Relaxed structures: Pm-3n Mo3Ga(110) on R-3c AlF3(11-20)

1 cell of Mo3Ga(110) on 1 of AlF3(11-20), with [001] along [1-10-1]; the film is strained by +3.2% and −2.8% in the plane and +0.3% along its normal. The learned potential PET-MAD placed the film on the substrate, for up to three pairs of terminations. DFT then relaxed up to 6 Å on each side of the interface, with the rest of the substrate held and the rest of the film rigid, and the same atoms of each slab alone.

The interface (16 Al, 48 F, 8 Ga and 24 Mo atoms), relaxed in r2SCAN+rVV10:
96
Lattice="4.9969 0 0 0.3954 6.9142 0 0 0 48" pbc="T T F"
F 3.229 2.94 6.895
F 1.612 0.502 7.073
F 2.826 5.192 7.934
Al 2.449 0.018 8.41
Al 2.729 3.441 8.374
F 2.645 1.727 9.016
F 1.181 3.756 9.193
F 4.425 6.61 9.195
F 3.766 3.814 9.752
F 1.857 6.534 9.816
F 0.115 1.722 10.255
Al 4.974 0.002 10.724
Al 0.222 3.446 10.715
F 5.286 5.179 11.189
F 3.484 0.338 11.656
F 1.708 3.12 11.657
F 0.991 0.34 12.186
F 4.191 3.111 12.165
F 2.795 5.186 12.642
Al 2.498 0 13.126
Al 2.696 3.457 13.126
F 2.597 1.729 13.611
F 1.215 3.806 14.083
F 4.376 6.565 14.083
F 3.713 3.806 14.567
F 1.877 6.565 14.567
F 0.099 1.729 15.039
Al 0 0 15.524
Al 0.198 3.457 15.524
F 0.297 5.186 16.008
F 3.515 0.349 16.48
F 1.679 3.108 16.48
F 1.017 0.349 16.965
F 4.178 3.108 16.965
F 2.795 5.186 17.437
Al 2.498 0 17.921
Al 2.696 3.457 17.921
F 2.597 1.729 18.406
F 1.215 3.806 18.878
F 4.376 6.565 18.878
F 3.713 3.806 19.362
F 1.877 6.565 19.362
F 0.099 1.729 19.834
Al 0 0 20.319
Al 0.198 3.457 20.319
F 0.299 5.182 20.808
F 1.712 3.111 21.238
F 3.502 0.35 21.275
F 1.008 0.33 21.777
F 4.211 3.098 21.779
F 2.836 5.186 22.252
Al 2.485 0.004 22.747
Al 2.716 3.452 22.691
F 2.56 1.741 23.192
F 1.192 3.874 23.54
F 4.383 6.59 23.654
F 3.691 3.74 24.198
F 1.865 6.593 24.237
F 0.153 1.759 24.653
Al 0.278 3.497 24.987
Al 4.93 0.012 25.155
F 5.175 5.171 25.544
F 3.474 0.587 25.942
F 1.678 3.146 25.938
Mo 3.979 0.855 27.995
Mo 1.788 3.243 28.043
Mo 0.895 5.601 28.914
Mo 3.377 5.523 28.961
Mo 4.484 2.944 29.424
Mo 1.883 1.288 29.526
Ga 4.322 0.424 30.586
Ga 2.025 3.802 30.602
Mo 4.567 4.667 31.375
Mo 2.178 6.449 31.391
Mo 0.661 2.092 32.271
Mo 3.167 2.11 32.307
Mo 2.065 4.703 33.147
Mo 4.664 6.406 33.138
Ga 1.827 0.372 34.011
Ga 4.52 3.827 34.01
Mo 4.369 1.232 34.882
Mo 1.979 2.967 34.887
Mo 0.872 5.557 35.749
Mo 3.37 5.556 35.77
Mo 1.871 1.238 36.63
Mo 4.479 2.961 36.628
Ga 4.329 0.374 37.48
Ga 2.023 3.826 37.482
Mo 4.571 4.763 38.374
Mo 2.176 6.351 38.377
Mo 0.678 2.1 39.152
Mo 3.177 2.101 39.195
Mo 2.025 4.58 40.09
Mo 4.724 6.534 40.084
Ga 1.844 0.343 40.876
Ga 4.516 3.86 40.874

The slab of R-3c AlF3(11-20) alone (16 Al and 48 F atoms), relaxed in r2SCAN+rVV10:
64
Lattice="4.9969 0 0 0.3954 6.9142 0 0 0 33.6" pbc="T T F"
F 3.229 2.94 7.023
F 1.612 0.502 7.201
F 2.826 5.192 8.061
Al 2.449 0.018 8.537
Al 2.729 3.441 8.501
F 2.645 1.727 9.144
F 1.181 3.756 9.32
F 4.425 6.61 9.323
F 3.766 3.814 9.88
F 1.857 6.534 9.943
F 0.115 1.722 10.383
Al 0.222 3.446 10.842
Al 4.974 0.002 10.852
F 5.286 5.179 11.316
F 3.484 0.338 11.784
F 1.708 3.12 11.784
F 0.991 0.34 12.313
F 4.191 3.111 12.293
F 2.795 5.186 12.769
Al 2.498 0 13.254
Al 2.696 3.457 13.254
F 2.597 1.729 13.738
F 1.215 3.806 14.21
F 4.376 6.565 14.21
F 3.713 3.806 14.694
F 1.877 6.565 14.694
F 0.099 1.729 15.167
Al 0 0 15.651
Al 0.198 3.457 15.651
F 0.297 5.186 16.136
F 3.515 0.349 16.608
F 1.679 3.108 16.608
F 1.017 0.349 17.092
F 4.178 3.108 17.092
F 2.795 5.186 17.564
Al 2.498 0 18.049
Al 2.696 3.457 18.049
F 2.597 1.729 18.533
F 1.215 3.806 19.005
F 4.376 6.565 19.005
F 3.713 3.806 19.49
F 1.877 6.565 19.49
F 0.099 1.729 19.962
Al 0 0 20.446
Al 0.198 3.457 20.446
F 0.297 5.186 20.929
F 3.495 0.345 21.388
F 1.698 3.113 21.39
F 0.99 0.336 21.91
F 4.204 3.123 21.91
F 2.793 5.186 22.383
Al 2.477 0.007 22.849
Al 2.718 3.451 22.85
F 2.598 1.729 23.305
F 1.245 3.83 23.772
F 4.348 6.54 23.764
F 3.671 3.753 24.378
F 1.921 6.622 24.376
F 0.102 1.73 24.536
Al 4.947 0.018 25.166
Al 0.245 3.442 25.172
F 0.302 5.188 25.626
F 4.154 0.52 26.515
F 1.004 2.935 26.537

The strained slab of Pm-3n Mo3Ga(110) alone (8 Ga and 24 Mo atoms), relaxed in r2SCAN+rVV10:
32
Lattice="4.9969 0 0 0.3954 6.9142 0 0 0 25.92" pbc="T T F"
Mo 4.601 1.053 6.5
Mo 2.355 3.016 6.504
Mo 1.179 5.491 7.419
Mo 3.678 5.491 7.409
Mo 2.177 1.198 8.025
Mo 4.778 2.871 8.021
Ga 4.615 0.333 9.066
Ga 2.341 3.736 9.069
Mo 4.878 4.615 9.877
Mo 2.476 6.367 9.878
Mo 0.982 2.033 10.759
Mo 3.48 2.035 10.787
Mo 2.374 4.641 11.636
Mo 4.978 6.342 11.635
Ga 2.133 0.306 12.504
Ga 4.826 3.762 12.502
Mo 4.675 1.167 13.374
Mo 2.285 2.901 13.379
Mo 1.179 5.492 14.241
Mo 3.676 5.491 14.263
Mo 2.177 1.173 15.122
Mo 4.785 2.896 15.12
Ga 4.635 0.309 15.973
Ga 2.329 3.76 15.974
Mo 4.877 4.697 16.866
Mo 2.482 6.286 16.87
Mo 0.984 2.035 17.645
Mo 3.483 2.036 17.688
Mo 2.332 4.515 18.583
Mo 5.03 6.469 18.577
Ga 2.15 0.278 19.368
Ga 4.822 3.794 19.366

The interface (16 Al, 48 F, 8 Ga and 24 Mo atoms), relaxed in r2SCAN+rVV10:
96
Lattice="4.9969 0 0 0.3954 6.9142 0 0 0 48" pbc="T T F"
F 3.229 2.94 6.823
F 1.612 0.502 7.001
F 2.826 5.192 7.862
Al 2.449 0.018 8.338
Al 2.729 3.441 8.302
F 2.645 1.727 8.944
F 1.181 3.756 9.12
F 4.425 6.61 9.123
F 3.766 3.814 9.681
F 1.857 6.534 9.743
F 0.115 1.722 10.183
Al 0.222 3.446 10.643
Al 4.974 0.002 10.652
F 5.286 5.179 11.117
F 3.484 0.338 11.585
F 1.708 3.12 11.585
F 0.991 0.34 12.114
F 4.191 3.111 12.093
F 2.795 5.186 12.569
Al 2.498 0 13.054
Al 2.696 3.457 13.054
F 2.597 1.729 13.538
F 1.215 3.806 14.011
F 4.376 6.565 14.011
F 3.713 3.806 14.495
F 1.877 6.565 14.495
F 0.099 1.729 14.967
Al 0 0 15.452
Al 0.198 3.457 15.452
F 0.297 5.186 15.936
F 3.515 0.349 16.408
F 1.679 3.108 16.408
F 1.017 0.349 16.893
F 4.178 3.108 16.893
F 2.795 5.186 17.365
Al 2.498 0 17.849
Al 2.696 3.457 17.849
F 2.597 1.729 18.334
F 1.215 3.806 18.806
F 4.376 6.565 18.806
F 3.713 3.806 19.29
F 1.877 6.565 19.29
F 0.099 1.729 19.762
Al 0 0 20.247
Al 0.198 3.457 20.247
F 5.281 5.181 20.728
F 3.509 0.351 21.209
F 1.706 3.109 21.171
F 1.032 0.335 21.681
F 4.212 3.1 21.715
F 2.875 5.187 22.192
Al 2.708 3.457 22.614
Al 2.493 0.011 22.687
F 2.538 1.756 23.11
F 1.213 3.905 23.517
F 4.359 6.65 23.646
F 1.865 6.561 24.135
F 3.629 3.715 24.158
F 0.157 1.796 24.507
Al 0.23 3.523 24.893
Al 4.982 0.068 25.139
F 5.078 5.181 25.464
F 3.569 0.702 25.985
F 1.312 3.141 26.169
Ga 1.646 6.825 27.466
Mo 3.769 0.565 28.195
Mo 1.217 2.693 28.29
Mo 2.81 5.138 29.205
Mo 0.351 5.174 29.226
Mo 3.931 2.52 29.75
Mo 1.282 0.87 29.92
Ga 3.746 0.002 30.849
Ga 1.48 3.384 30.866
Mo 4 4.255 31.684
Mo 1.622 5.999 31.715
Mo 0.106 1.665 32.564
Mo 2.604 1.673 32.599
Mo 1.496 4.261 33.439
Mo 4.107 5.988 33.437
Ga 3.95 3.396 34.312
Ga 1.652 6.854 34.314
Mo 3.799 0.801 35.185
Mo 1.409 2.535 35.19
Mo 0.303 5.132 36.032
Mo 2.799 5.136 36.064
Mo 1.305 0.795 36.945
Mo 3.907 2.529 36.907
Ga 1.451 3.423 37.755
Ga 4.167 6.866 37.769
Mo 4.004 4.333 38.669
Mo 1.618 5.965 38.815
Mo 0.097 1.694 39.419
Mo 2.638 1.732 39.447
Mo 1.436 4.075 40.35
Mo 3.976 6.044 40.299
Ga 3.932 3.439 41.21

The strained slab of Pm-3n Mo3Ga(110) alone (8 Ga and 24 Mo atoms), relaxed in r2SCAN+rVV10:
32
Lattice="4.9969 0 0 0.3954 6.9142 0 0 0 26.88" pbc="T T F"
Ga 1.39 0.184 6.556
Mo 3.898 0.854 7.373
Mo 1.387 2.764 7.419
Mo 0.497 5.402 8.299
Mo 2.94 5.361 8.313
Mo 4.046 2.726 8.912
Mo 1.444 1.074 9.085
Ga 3.894 0.186 9.981
Ga 1.6 3.609 9.971
Mo 4.132 4.457 10.813
Mo 1.75 6.197 10.846
Mo 0.24 1.874 11.688
Mo 2.737 1.88 11.716
Mo 1.627 4.463 12.565
Mo 4.239 6.191 12.563
Ga 1.388 0.142 13.441
Ga 4.081 3.598 13.439
Mo 3.93 1.003 14.312
Mo 1.54 2.738 14.317
Mo 0.434 5.335 15.159
Mo 2.931 5.338 15.19
Mo 4.038 2.731 16.034
Mo 1.437 0.997 16.072
Ga 3.903 0.154 16.896
Ga 1.583 3.626 16.882
Mo 4.135 4.535 17.796
Mo 1.75 6.168 17.942
Mo 0.229 1.896 18.546
Mo 2.77 1.934 18.573
Mo 4.108 6.246 19.425
Mo 1.567 4.277 19.477
Ga 4.064 3.641 20.337

The interface (16 Al, 48 F, 8 Ga and 24 Mo atoms), relaxed in r2SCAN+rVV10:
96
Lattice="4.9969 0 0 0.3954 6.9142 0 0 0 48" pbc="T T F"
F 3.229 2.94 7.264
F 1.612 0.502 7.442
F 2.826 5.192 8.302
Al 2.729 3.441 8.742
Al 2.449 0.018 8.778
F 2.645 1.727 9.385
F 1.181 3.756 9.561
F 4.425 6.61 9.564
F 3.766 3.814 10.121
F 1.857 6.534 10.184
F 0.115 1.722 10.624
Al 4.974 0.002 11.093
Al 0.222 3.446 11.083
F 5.286 5.179 11.557
F 3.484 0.338 12.025
F 1.708 3.12 12.025
F 4.191 3.111 12.534
F 0.991 0.34 12.554
F 2.795 5.186 13.01
Al 2.498 0 13.494
Al 2.696 3.457 13.494
F 2.597 1.729 13.979
F 1.215 3.806 14.451
F 4.376 6.565 14.451
F 3.713 3.806 14.935
F 1.877 6.565 14.935
F 0.099 1.729 15.407
Al 0 0 15.892
Al 0.198 3.457 15.892
F 0.297 5.186 16.377
F 3.515 0.349 16.849
F 1.679 3.108 16.849
F 1.017 0.349 17.333
F 4.178 3.108 17.333
F 2.795 5.186 17.805
Al 2.498 0 18.29
Al 2.696 3.457 18.29
F 2.597 1.729 18.774
F 1.215 3.806 19.246
F 4.376 6.565 19.246
F 3.713 3.806 19.731
F 1.877 6.565 19.731
F 0.099 1.729 20.203
Al 0 0 20.687
Al 0.198 3.457 20.687
F 0.296 5.186 21.174
F 3.499 0.35 21.63
F 1.696 3.108 21.631
F 1.003 0.346 22.141
F 4.193 3.112 22.141
F 2.796 5.187 22.621
Al 2.487 0.006 23.091
Al 2.708 3.454 23.09
F 2.596 1.73 23.564
F 1.209 3.814 23.996
F 4.382 6.563 23.997
F 3.706 3.769 24.576
F 1.884 6.606 24.576
F 0.101 1.732 24.989
Al 4.943 0.01 25.46
Al 0.253 3.454 25.46
F 0.297 5.189 25.89
F 3.541 0.43 26.402
F 1.656 3.036 26.401
Ga 1.286 0.022 27.986
Ga 3.917 3.447 27.986
Mo 3.818 0.699 28.609
Mo 1.385 2.772 28.608
Mo 0.301 5.189 29.632
Mo 2.799 5.194 29.644
Mo 1.287 0.958 30.412
Mo 3.915 2.513 30.412
Ga 3.743 0.017 31.306
Ga 1.462 3.454 31.308
Mo 3.991 4.337 32.154
Mo 1.609 6.049 32.154
Mo 0.1 1.737 33.031
Mo 2.598 1.733 33.045
Mo 1.492 4.33 33.91
Mo 4.103 6.057 33.908
Ga 1.253 0.009 34.786
Ga 3.946 3.465 34.784
Mo 3.795 0.87 35.657
Mo 1.405 2.604 35.661
Mo 0.3 5.194 36.505
Mo 2.799 5.196 36.534
Mo 1.297 0.861 37.394
Mo 3.904 2.613 37.393
Ga 1.445 3.48 38.209
Ga 4.143 6.907 38.218
Mo 3.991 4.363 39.288
Mo 1.582 6.004 39.272
Mo 2.552 1.71 39.877
Mo 5.061 1.787 39.855
Mo 1.734 4.121 40.74
Mo 4.428 6.229 40.739

The strained slab of Pm-3n Mo3Ga(110) alone (8 Ga and 24 Mo atoms), relaxed in r2SCAN+rVV10:
32
Lattice="4.9969 0 0 0.3954 6.9142 0 0 0 25.92" pbc="T T F"
Ga 1.258 0.065 6.566
Ga 3.963 3.42 6.565
Mo 3.769 0.804 7.312
Mo 1.45 2.683 7.311
Mo 0.308 5.2 8.206
Mo 2.806 5.201 8.236
Mo 1.311 0.956 9.05
Mo 3.904 2.533 9.05
Ga 3.759 0.008 9.936
Ga 1.457 3.48 9.938
Mo 3.998 4.338 10.792
Mo 1.613 6.065 10.793
Mo 0.106 1.745 11.655
Mo 2.604 1.743 11.669
Mo 1.498 4.338 12.537
Mo 4.109 6.066 12.535
Ga 1.259 0.018 13.412
Ga 3.952 3.473 13.41
Mo 3.801 0.878 14.283
Mo 1.411 2.613 14.288
Mo 0.307 5.202 15.131
Mo 2.805 5.204 15.161
Mo 1.303 0.87 16.02
Mo 3.91 2.621 16.019
Ga 3.754 0.001 16.845
Ga 1.451 3.488 16.835
Mo 3.998 4.372 17.914
Mo 1.588 6.012 17.898
Mo 2.558 1.719 18.503
Mo 5.067 1.795 18.482
Mo 1.74 4.13 19.366
Mo 4.434 6.237 19.366
